Relaxed structures: C2/c SrGa4O7(100) on P3121 Te(10-10)

1 cell of SrGa4O7(100) on 2 of Te(10-10), with [001] along [0001]; the film is strained by +4.3% and −3.0% in the plane and −0.2% along its normal. The learned potential PET-MAD placed the film on the substrate, for up to three pairs of terminations. DFT then relaxed up to 6 Å on each side of the interface, with the rest of the substrate held and the rest of the film rigid, and the same atoms of each slab alone.

The interface (24 Ga, 42 O, 6 Sr and 36 Te atoms), relaxed in r2SCAN+rVV10:
108
Lattice="0 5.9503 0 -8.9331 0 0 0 0 56" pbc="T T F"
Te -6.184 5.838 7.307
Te -1.718 5.838 7.307
Te -7.864 1.902 8.22
Te -3.398 1.902 8.22
Te -6.116 3.876 9.332
Te -1.65 3.876 9.332
Te -8.361 5.936 11.228
Te -3.894 5.936 11.228
Te -5.651 1.983 12.241
Te -1.185 1.983 12.241
Te -8.341 3.967 13.267
Te -3.874 3.967 13.267
Te -6.107 0 15.083
Te -1.641 0 15.083
Te -7.885 1.983 16.11
Te -3.418 1.983 16.11
Te -6.107 3.967 17.136
Te -1.641 3.967 17.136
Te -8.341 0 18.951
Te -3.874 0 18.951
Te -5.651 1.983 19.978
Te -1.185 1.983 19.978
Te -8.341 3.967 21.004
Te -3.874 3.967 21.004
Te -6.107 0 22.82
Te -1.641 0 22.82
Te -7.885 1.983 23.846
Te -3.418 1.983 23.846
Te -6.103 3.954 24.857
Te -1.645 3.97 24.877
Te -8.215 5.904 26.627
Te -4.022 0.073 26.824
Te -1.066 1.889 27.7
Te -5.822 1.972 27.887
Te -8.391 3.923 28.69
Te -3.885 4.002 28.809
Ga -5.387 4.796 30.893
O -7.022 5.453 30.865
O -2.55 2.512 31.085
O -8.582 2.986 31.156
O -0.965 5.928 31.304
Ga -0.931 1.757 31.54
Ga -8.559 4.769 31.608
O -4.298 0.052 31.84
Ga -3.984 1.898 31.867
O -5.346 3.174 31.864
O -0.901 1.713 33.487
O -8.576 4.673 33.527
Ga -5.728 3.072 33.686
Ga -3.994 5.801 33.674
O -4.27 1.762 33.869
Ga -0.818 0.004 34.259
Ga -8.777 2.981 34.327
O -5.217 4.66 34.441
O -2.478 5.221 34.408
O -7.099 2.264 34.471
Sr -6.497 0.334 35.89
O -0.039 0.296 35.889
Sr -3.177 3.29 35.88
O -0.706 3.325 35.885
Ga -0.893 0.693 37.444
O -2.546 1.388 37.4
O -5.247 1.967 37.404
O -7.136 4.378 37.431
O -4.403 4.924 37.404
Ga -8.789 3.68 37.451
Ga -4.071 0.668 38.054
Ga -5.601 3.653 38.062
O -8.753 1.984 38.315
O -0.929 4.965 38.33
O -4.279 0.564 39.909
O -5.391 3.546 39.922
Ga -8.541 1.874 40.174
Ga -1.138 4.857 40.185
O -0.806 0.602 40.833
O -7.006 1.146 40.803
Ga -5.354 1.85 40.785
O -8.897 3.558 40.836
O -2.665 4.137 40.836
Ga -4.316 4.837 40.793
Sr -7.643 5.191 42.345
O -5.172 5.226 42.349
O -4.505 2.196 42.354
Sr -2.03 2.234 42.355
O -7.01 3.257 43.826
O -2.663 0.296 43.874
O -8.87 0.874 43.868
Ga -5.408 2.497 43.87
O -0.781 3.867 43.868
Ga -4.267 5.486 43.873
Ga -8.539 2.579 44.578
Ga -1.12 5.558 44.588
O -5.412 0.79 44.742
O -4.275 3.767 44.722
O -8.326 2.76 46.395
O -1.281 5.719 46.409
Ga -5.665 0.576 46.541
Ga -3.974 3.548 46.516
O -2.441 2.917 47.139
O -5.009 2.141 47.273
O -4.613 5.11 47.262
O -7.16 5.929 47.281
Ga -0.723 3.049 47.647
Ga -8.91 0.068 47.682
Sr -2.856 0.715 48.004
Sr -6.777 3.677 48.038
O -0.605 1.48 48.657
O -0.115 4.439 48.666

The strained slab of C2/c SrGa4O7(100) alone (24 Ga, 42 O and 6 Sr atoms), relaxed in r2SCAN+rVV10:
72
Lattice="0 5.9503 0 -8.9331 0 0 0 0 32" pbc="T T F"
O -7.19 5.602 7.129
O -2.478 2.629 7.366
O -8.524 2.974 7.48
O -1.091 0.001 7.601
Ga -5.659 4.99 7.576
Ga -8.72 4.735 7.743
Ga -0.895 1.782 7.782
O -4.312 0.165 8.077
Ga -3.924 2.03 8.083
O -5.341 3.266 8.113
O -8.575 4.701 9.729
O -0.892 1.737 9.755
Ga -3.91 5.901 9.915
Ga -5.697 3.104 9.961
O -4.219 1.851 10.101
Ga -0.766 0.031 10.495
Ga -8.755 3.022 10.534
O -5.215 4.766 10.578
O -7.065 2.31 10.743
O -2.449 5.278 10.692
O -8.919 0.322 12.129
Sr -6.444 0.36 12.131
Sr -3.124 3.316 12.121
O -0.653 3.351 12.125
O -2.493 1.414 13.641
O -5.194 1.993 13.644
O -4.35 4.95 13.644
Ga -0.84 0.719 13.684
Ga -8.736 3.706 13.691
O -7.083 4.405 13.671
Ga -4.018 0.694 14.294
Ga -5.548 3.679 14.302
O -8.7 2.01 14.556
O -0.876 4.991 14.57
O -4.226 0.59 16.149
O -5.339 3.572 16.162
Ga -8.488 1.899 16.414
Ga -1.085 4.883 16.425
O -6.953 1.172 17.043
Ga -5.301 1.876 17.026
Ga -4.263 4.863 17.034
O -0.754 0.628 17.073
O -8.845 3.584 17.076
O -2.612 4.163 17.076
O -4.452 2.223 18.594
Sr -1.977 2.26 18.595
Sr -7.59 5.217 18.585
O -5.119 5.252 18.59
O -2.611 0.322 20.114
O -8.817 0.9 20.108
Ga -5.355 2.523 20.111
O -6.957 3.283 20.066
O -0.728 3.893 20.109
Ga -4.215 5.512 20.113
Ga -8.486 2.605 20.818
Ga -1.067 5.584 20.828
O -5.359 0.816 20.983
O -4.222 3.793 20.962
O -8.273 2.786 22.635
O -1.228 5.745 22.649
Ga -5.612 0.602 22.782
Ga -3.921 3.574 22.756
O -2.388 2.943 23.379
O -7.107 0.005 23.521
O -4.956 2.167 23.513
O -4.56 5.136 23.502
Ga -8.857 0.094 23.922
Ga -0.67 3.075 23.887
Sr -2.803 0.741 24.244
Sr -6.724 3.703 24.278
O -0.552 1.506 24.898
O -0.062 4.465 24.906

The interface (24 Ga, 42 O, 6 Sr and 36 Te atoms), relaxed in r2SCAN+rVV10:
108
Lattice="0 5.9503 0 -8.9331 0 0 0 0 56" pbc="T T F"
Te -6.184 5.838 7.141
Te -1.718 5.838 7.141
Te -7.864 1.902 8.054
Te -3.398 1.902 8.054
Te -6.116 3.876 9.166
Te -1.65 3.876 9.166
Te -8.361 5.936 11.062
Te -3.894 5.936 11.062
Te -5.651 1.983 12.075
Te -1.185 1.983 12.075
Te -8.341 3.967 13.101
Te -3.874 3.967 13.101
Te -6.107 0 14.917
Te -1.641 0 14.917
Te -7.885 1.983 15.943
Te -3.418 1.983 15.943
Te -6.107 3.967 16.969
Te -1.641 3.967 16.969
Te -8.341 0 18.785
Te -3.874 0 18.785
Te -5.651 1.983 19.811
Te -1.185 1.983 19.811
Te -8.341 3.967 20.837
Te -3.874 3.967 20.837
Te -6.107 0 22.653
Te -1.641 0 22.653
Te -7.885 1.983 23.679
Te -3.418 1.983 23.679
Te -6.123 3.969 24.709
Te -1.654 3.978 24.67
Te -8.45 0.082 26.563
Te -3.863 5.91 26.673
Te -1.36 2.045 27.571
Te -5.629 1.941 27.661
Te -8.396 4.005 28.484
Te -4.009 3.94 28.718
O -7.955 1.71 30.333
Sr -1.205 0.599 30.713
O -3.366 1.781 31.288
O -5.565 5.58 31.263
Ga -7.018 0.59 31.477
O -2.76 4.927 31.537
Ga -8.156 3.156 31.633
Ga -4.049 0.23 32.01
O -0.88 2.624 32.086
Ga -2.603 3.217 32.138
O -8.233 5.06 32.121
O -6.851 2.154 32.557
O -4.023 0.388 33.896
O -3.074 3.377 33.926
Ga -8.622 5.071 34.058
Ga -7.046 2.09 34.375
O -1.27 5.77 34.601
O -7.503 0.379 34.838
Ga -3.952 2.024 34.848
O -8.258 3.433 34.816
Ga -2.918 5.057 34.77
O -5.581 2.64 35.24
O -3.038 1.693 36.366
Sr -0.566 1.728 36.362
Sr -6.18 4.685 36.371
O -3.704 4.723 36.37
O -8.273 0.095 37.885
O -5.54 0.64 37.912
Ga -3.887 1.339 37.932
O -7.429 3.052 37.885
O -1.197 3.631 37.881
Ga -2.85 4.326 37.925
Ga -7.075 1.366 38.543
Ga -8.606 4.351 38.535
O -2.814 0.054 38.811
O -3.924 3.034 38.796
O -7.285 1.473 40.403
O -8.398 4.455 40.39
Ga -2.605 0.161 40.666
Ga -4.135 3.145 40.655
Ga -8.361 0.181 41.275
O -1.078 0.882 41.317
O -3.779 1.461 41.317
Ga -7.322 3.168 41.266
O -5.671 3.872 41.284
O -2.937 4.417 41.314
O -8.171 2.822 42.835
Sr -1.713 2.784 42.836
O -7.504 5.743 42.83
Sr -5.033 5.778 42.826
O -5.614 1.899 43.924
O -2.958 1.078 44.378
Ga -7.242 2.501 44.351
O -3.7 4.141 44.364
Ga -8.293 5.412 44.436
O -1.007 4.696 44.614
Ga -4.16 2.428 44.825
Ga -2.59 5.4 45.158
O -8.105 1.14 45.269
O -7.175 4.138 45.296
O -4.378 2.353 46.636
Ga -8.586 1.283 47.058
O -1.4 1.843 47.068
O -2.97 5.395 47.111
Ga -7.155 4.297 47.191
Ga -3.068 1.36 47.554
O -8.468 5.527 47.64
Ga -4.21 3.896 47.754
O -7.874 2.75 47.87
O -5.644 4.88 47.947
Sr -1.069 3.862 48.383
O -3.234 2.772 48.854

The strained slab of C2/c SrGa4O7(100) alone (24 Ga, 42 O and 6 Sr atoms), relaxed in r2SCAN+rVV10:
72
Lattice="0 5.9503 0 -8.9331 0 0 0 0 32" pbc="T T F"
O -7.987 1.734 6.749
Sr -1.213 0.635 7.211
O -3.337 1.755 7.729
O -5.574 5.58 7.652
Ga -7.006 0.615 7.85
O -2.752 4.929 7.95
Ga -8.148 3.146 8.057
Ga -4.06 0.21 8.409
O -0.884 2.661 8.528
Ga -2.627 3.225 8.545
O -8.242 5.059 8.484
O -6.832 2.154 8.966
O -4.05 0.371 10.303
O -3.106 3.37 10.332
Ga -8.632 5.058 10.44
Ga -7.048 2.074 10.781
O -1.283 5.761 10.973
O -7.521 0.364 11.23
O -8.257 3.426 11.209
Ga -2.931 5.049 11.165
Ga -3.967 2.008 11.25
O -5.595 2.61 11.673
O -3.043 1.684 12.765
Sr -0.572 1.719 12.761
Sr -6.185 4.675 12.771
O -3.71 4.713 12.77
O -8.279 0.085 14.284
O -5.545 0.63 14.312
Ga -3.892 1.329 14.331
O -7.434 3.042 14.284
O -1.202 3.621 14.281
Ga -2.856 4.316 14.324
Ga -7.08 1.356 14.942
Ga -8.611 4.341 14.935
O -2.819 0.044 15.21
O -3.929 3.025 15.196
O -7.29 1.463 16.802
O -8.403 4.445 16.79
Ga -2.61 0.151 17.066
Ga -4.141 3.135 17.055
Ga -8.366 0.172 17.674
O -1.083 0.872 17.716
O -3.784 1.451 17.716
Ga -7.327 3.159 17.666
O -5.676 3.863 17.684
O -2.942 4.407 17.713
O -8.176 2.812 19.234
Sr -1.718 2.775 19.235
O -7.509 5.733 19.23
Sr -5.038 5.768 19.226
O -5.619 1.889 20.324
O -2.963 1.068 20.777
Ga -7.247 2.492 20.751
O -3.705 4.131 20.764
Ga -8.298 5.403 20.835
O -1.012 4.686 21.014
Ga -4.165 2.418 21.225
Ga -2.596 5.39 21.558
O -8.11 1.13 21.669
O -7.18 4.128 21.695
O -4.384 2.344 23.036
Ga -8.591 1.274 23.457
O -1.406 1.833 23.468
O -2.975 5.385 23.511
Ga -7.16 4.287 23.591
Ga -3.073 1.35 23.954
O -8.473 5.517 24.04
Ga -4.215 3.886 24.154
O -7.879 2.74 24.269
O -5.649 4.87 24.347
Sr -1.074 3.853 24.782
O -3.239 2.762 25.253

The interface (24 Ga, 42 O, 6 Sr and 36 Te atoms), relaxed in r2SCAN+rVV10:
108
Lattice="0 5.9503 0 -8.9331 0 0 0 0 56" pbc="T T F"
Te -6.184 5.838 7.288
Te -1.718 5.838 7.288
Te -7.864 1.902 8.201
Te -3.398 1.902 8.201
Te -6.116 3.876 9.313
Te -1.65 3.876 9.313
Te -8.361 5.936 11.209
Te -3.894 5.936 11.209
Te -5.651 1.983 12.222
Te -1.185 1.983 12.222
Te -8.341 3.967 13.248
Te -3.874 3.967 13.248
Te -6.107 0 15.064
Te -1.641 0 15.064
Te -7.885 1.983 16.09
Te -3.418 1.983 16.09
Te -6.107 3.967 17.116
Te -1.641 3.967 17.116
Te -8.341 0 18.932
Te -3.874 0 18.932
Te -5.651 1.983 19.958
Te -1.185 1.983 19.958
Te -8.341 3.967 20.984
Te -3.874 3.967 20.984
Te -6.107 0 22.8
Te -1.641 0 22.8
Te -7.885 1.983 23.826
Te -3.418 1.983 23.826
Te -6.109 3.942 24.816
Te -1.608 3.992 24.865
Te -3.94 5.947 26.511
Te -8.202 5.845 26.837
Te -5.885 1.704 27.687
Te -0.965 1.947 27.66
Te -3.922 3.879 28.451
Te -8.367 3.965 29.191
O -7.685 5.407 30.814
O -8.473 2.547 30.868
Sr -1.899 2.552 30.896
Sr -5.392 5.624 30.863
O -3.972 1.287 32.201
O -3.204 4.24 32.249
Ga -8.559 0.012 32.274
O -1.3 0.671 32.313
O -5.904 3.675 32.323
Ga -7.582 3.015 32.352
Ga -4.378 2.95 32.93
Ga -2.834 5.911 32.925
O -7.494 1.298 33.196
O -8.643 4.302 33.241
O -4.147 2.844 34.775
O -3.08 5.827 34.765
Ga -7.325 1.199 35.05
Ga -8.849 4.191 35.075
O -5.781 0.476 35.666
Ga -4.131 1.164 35.663
O -7.668 2.887 35.712
O -1.454 3.466 35.701
Ga -3.105 4.151 35.661
O -8.501 5.874 35.739
O -3.279 1.552 37.213
Sr -0.804 1.59 37.214
Sr -6.418 4.547 37.204
O -3.946 4.581 37.209
O -7.644 0.23 38.727
O -5.787 2.644 38.724
O -8.488 3.223 38.728
Ga -4.134 1.949 38.768
Ga -3.097 4.936 38.775
O -1.444 5.635 38.755
Ga -7.311 1.924 39.378
Ga -8.842 4.909 39.386
O -3.06 3.241 39.639
O -4.17 0.271 39.654
O -7.519 1.82 41.233
O -8.632 4.802 41.246
Ga -4.379 0.163 41.509
Ga -2.849 3.13 41.498
Ga -7.556 0.143 42.117
O -1.313 2.402 42.127
Ga -8.595 3.107 42.109
O -4.047 1.858 42.156
O -3.205 4.814 42.159
O -5.906 5.393 42.16
O -8.413 0.532 43.673
Sr -1.951 0.497 43.669
O -7.746 3.453 43.678
Sr -5.271 3.49 43.679
O -5.948 1.526 45.111
O -1.34 4.494 45.062
O -3.183 2.037 45.21
Ga -7.631 0.822 45.312
Ga -8.583 3.78 45.269
O -4.191 4.949 45.702
Ga -2.714 3.699 45.835
Ga -4.482 0.902 45.885
O -7.516 5.067 46.047
O -8.755 2.103 46.074
O -4.078 0.688 47.721
O -3.057 3.535 47.682
Ga -4.47 4.774 47.731
Ga -7.502 5.02 48.023
Ga -8.614 2.068 48.069
O -7.311 0.851 48.191
Ga -2.739 1.816 48.232
O -8.804 3.829 48.32
O -5.917 4.182 48.45
O -1.212 1.216 48.709

The strained slab of C2/c SrGa4O7(100) alone (24 Ga, 42 O and 6 Sr atoms), relaxed in r2SCAN+rVV10:
72
Lattice="0 5.9503 0 -8.9331 0 0 0 0 32" pbc="T T F"
O -8.376 2.24 7.054
O -7.804 5.208 7.056
Sr -1.699 2.979 7.755
Sr -5.559 5.949 7.772
Ga -8.467 0.654 8.032
Ga -7.725 3.629 8.048
O -1.288 0.708 8.434
O -5.985 3.701 8.505
O -3.818 1.568 8.56
O -3.443 4.539 8.553
Ga -2.753 0.151 9.262
O -7.159 0.917 9.317
Ga -4.499 3.128 9.28
O -0.113 3.886 9.324
Ga -7.327 1.052 11.138
O -4.23 2.969 11.086
Ga -8.846 4.029 11.142
O -2.995 5.944 11.07
O -5.753 0.439 11.867
Ga -4.169 1.241 11.914
O -7.711 2.722 11.851
O -1.478 3.422 11.897
Ga -3.06 4.227 11.916
O -8.46 5.699 11.854
O -3.279 1.545 13.442
Sr -0.804 1.583 13.444
Sr -6.417 4.54 13.434
O -3.946 4.574 13.438
O -7.643 0.223 14.957
Ga -4.133 1.942 14.997
O -5.787 2.637 14.954
O -8.488 3.216 14.957
Ga -3.096 4.929 15.004
O -1.444 5.628 14.985
Ga -7.311 1.917 15.608
Ga -8.841 4.902 15.615
O -4.169 0.264 15.883
O -3.06 3.234 15.869
O -7.519 1.813 17.462
O -8.632 4.795 17.475
Ga -4.379 0.156 17.738
Ga -2.848 3.123 17.727
Ga -7.556 0.136 18.347
Ga -8.595 3.1 18.339
O -4.047 1.851 18.386
O -1.313 2.396 18.357
O -3.205 4.807 18.389
O -5.905 5.386 18.389
O -8.413 0.525 19.903
Sr -1.951 0.49 19.899
O -7.746 3.446 19.907
Sr -5.27 3.484 19.908
O -5.948 1.519 21.341
O -1.339 4.487 21.291
O -3.183 2.03 21.439
Ga -7.631 0.815 21.542
Ga -8.583 3.773 21.499
O -4.191 4.942 21.932
Ga -4.482 0.895 22.114
Ga -2.714 3.692 22.065
O -8.755 2.096 22.304
O -7.515 5.06 22.277
O -3.057 3.529 23.912
O -4.078 0.681 23.95
Ga -4.47 4.767 23.96
Ga -8.613 2.061 24.299
Ga -7.502 5.013 24.253
O -7.311 0.844 24.42
Ga -2.739 1.81 24.462
O -8.804 3.822 24.55
O -5.917 4.175 24.679
O -1.211 1.209 24.938
